Relaxed structures: P63/mmc Ti2AlC(0001) on P63/mmc Be(0001)

7 cells of Ti2AlC(0001) on 13 of Be(0001), with [41-50] along [7-5-20]; the film is strained by +1.0% and +1.0% in the plane and −0.5% along its normal. The learned potential PET-MAD placed the film on the substrate, for up to three pairs of terminations. DFT then relaxed up to 6 Å on each side of the interface, with the rest of the substrate held and the rest of the film rigid, and the same atoms of each slab alone.

The interface (14 Al, 78 Be, 14 C and 28 Ti atoms), relaxed in r2SCAN+rVV10:
134
Lattice="-2.2614 7.8338 0 -5.6535 -5.8753 0 0 0 35.84" pbc="T T F"
Be -5.654 -4.569 6.68
Be -4.524 -2.61 6.68
Be -5.654 -0.652 6.68
Be -3.393 -0.652 6.68
Be -1.132 -0.652 6.68
Be -6.785 1.306 6.68
Be -4.524 1.306 6.68
Be -2.262 1.306 6.68
Be -5.654 3.265 6.68
Be -3.393 3.265 6.68
Be -1.132 3.265 6.68
Be -4.524 5.223 6.68
Be -2.262 5.223 6.68
Be -5.654 -3.261 8.51
Be -3.392 -3.261 8.51
Be -6.784 -1.302 8.51
Be -4.523 -1.302 8.51
Be -2.261 -1.302 8.51
Be -5.653 0.656 8.51
Be -3.392 0.656 8.51
Be -1.131 0.656 8.51
Be -6.784 2.614 8.51
Be -4.523 2.614 8.51
Be -2.261 2.614 8.51
Be -3.392 4.573 8.51
Be -2.261 6.531 8.51
Be -5.651 -4.568 10.296
Be -4.52 -2.61 10.296
Be -5.651 -0.651 10.296
Be -3.389 -0.651 10.296
Be -1.128 -0.651 10.296
Be -6.781 1.307 10.296
Be -4.52 1.307 10.296
Be -2.259 1.307 10.296
Be -5.651 3.266 10.296
Be -3.389 3.266 10.296
Be -1.128 3.266 10.296
Be -4.52 5.224 10.296
Be -2.259 5.224 10.296
Be -5.654 -3.257 12.079
Be -3.392 -3.27 12.095
Be -6.793 -1.306 12.09
Be -4.529 -1.313 12.086
Be -2.267 -1.323 12.081
Be -5.659 0.653 12.087
Be -3.404 0.654 12.078
Be -1.132 0.653 12.063
Be -6.774 2.614 12.083
Be -4.528 2.62 12.096
Be -2.275 2.625 12.085
Be -3.401 4.564 12.098
Be -2.262 6.518 12.081
Be -5.633 -4.552 13.817
Be -1.136 -0.665 13.817
Be -2.266 1.323 13.82
Be -4.508 -2.591 13.903
Be -5.647 -0.642 13.896
Be -3.389 -0.638 13.873
Be -6.789 1.313 13.869
Be -4.53 1.321 13.901
Be -5.649 3.279 13.927
Be -3.388 3.269 13.926
Be -1.115 3.268 13.873
Be -4.519 5.225 13.927
Be -2.255 5.212 13.896
Be -1.119 0.643 15.431
Be -3.31 0.692 15.637
Be -2.334 6.556 15.649
Be -5.647 -3.36 15.654
Be -2.253 -1.215 15.669
Be -6.862 2.559 15.69
Be -2.177 2.552 15.67
Be -3.424 -3.279 15.844
Be -6.78 -1.354 15.769
Be -4.482 -1.276 15.767
Be -5.686 0.668 15.772
Be -4.479 2.585 15.833
Be -3.387 4.602 15.829
Ti -1.1 0.676 17.858
Ti -5.436 -2.401 17.974
Ti -2.404 -2.147 17.98
Ti -7.238 0.095 17.966
Ti -4.182 0.409 17.968
Ti -5.919 2.919 17.983
Ti -2.887 3.212 17.98
C -5.3 -4.183 19.065
C -4.006 -1.374 19.098
C -5.789 1.139 19.096
C -2.711 1.424 19.057
C -4.491 3.937 19.129
C -1.418 4.213 19.097
C -3.206 6.736 19.061
Ti -3.852 -3.154 20.243
Ti -5.622 -0.633 20.237
Ti -2.541 -0.342 20.212
Ti -7.412 1.886 20.214
Ti -4.324 2.156 20.239
Ti -1.26 2.429 20.216
Ti -3.034 4.968 20.24
Al -5.448 -2.403 22.493
Al -2.379 -2.124 22.493
Al -7.225 0.115 22.493
Al -4.156 0.394 22.493
Al -1.087 0.674 22.493
Al -5.933 2.912 22.493
Al -2.864 3.192 22.493
Ti -3.832 -3.15 24.733
Ti -5.609 -0.632 24.733
Ti -2.539 -0.352 24.733
Ti -7.385 1.886 24.733
Ti -4.316 2.166 24.733
Ti -1.247 2.446 24.733
Ti -3.024 4.964 24.733
C -5.285 -4.176 25.872
C -3.993 -1.378 25.872
C -5.77 1.14 25.872
C -2.701 1.42 25.872
C -4.478 3.938 25.872
C -1.409 4.218 25.872
C -3.186 6.736 25.872
Ti -5.447 -2.404 27.027
Ti -2.378 -2.124 27.027
Ti -7.224 0.114 27.027
Ti -4.155 0.394 27.027
Ti -1.086 0.674 27.027
Ti -5.932 2.912 27.027
Ti -2.863 3.192 27.027
Al -3.828 -3.146 29.249
Al -5.605 -0.628 29.249
Al -2.536 -0.348 29.249
Al -7.382 1.89 29.249
Al -4.313 2.17 29.249
Al -1.244 2.45 29.249
Al -3.02 4.968 29.249

The strained slab of P63/mmc Ti2AlC(0001) alone (14 Al, 14 C and 28 Ti atoms), relaxed in r2SCAN+rVV10:
56
Lattice="-2.2614 7.8338 0 -5.6535 -5.8753 0 0 0 25.6" pbc="T T F"
Ti -5.474 -2.403 7.157
Ti -2.405 -2.123 7.157
Ti -7.251 0.115 7.157
Ti -4.182 0.395 7.156
Ti -1.113 0.675 7.157
Ti -5.958 2.913 7.156
Ti -2.889 3.193 7.157
C -5.31 -4.174 8.253
C -4.017 -1.376 8.253
C -5.794 1.141 8.253
C -2.725 1.421 8.253
C -4.502 3.939 8.253
C -1.433 4.219 8.253
C -3.21 6.737 8.253
Ti -3.855 -3.147 9.424
Ti -5.632 -0.629 9.424
Ti -2.563 -0.349 9.424
Ti -7.409 1.889 9.424
Ti -4.339 2.169 9.424
Ti -1.27 2.448 9.424
Ti -3.047 4.966 9.424
Al -5.463 -2.402 11.682
Al -2.394 -2.122 11.682
Al -7.24 0.116 11.682
Al -4.171 0.396 11.682
Al -1.102 0.676 11.682
Al -5.948 2.914 11.682
Al -2.878 3.194 11.682
Ti -3.847 -3.148 13.923
Ti -5.623 -0.63 13.923
Ti -2.554 -0.35 13.923
Ti -7.4 1.888 13.923
Ti -4.331 2.167 13.923
Ti -1.262 2.447 13.923
Ti -3.039 4.965 13.923
C -5.3 -4.174 15.061
C -4.008 -1.376 15.061
C -5.785 1.142 15.061
C -2.716 1.421 15.061
C -4.493 3.939 15.061
C -1.424 4.219 15.061
C -3.2 6.737 15.061
Ti -5.462 -2.402 16.217
Ti -2.393 -2.123 16.217
Ti -7.239 0.116 16.217
Ti -4.17 0.395 16.217
Ti -1.101 0.675 16.217
Ti -5.947 2.913 16.217
Ti -2.878 3.193 16.217
Al -3.843 -3.145 18.439
Al -5.62 -0.627 18.439
Al -2.551 -0.347 18.439
Al -7.396 1.891 18.439
Al -4.327 2.171 18.439
Al -1.258 2.451 18.439
Al -3.035 4.969 18.439
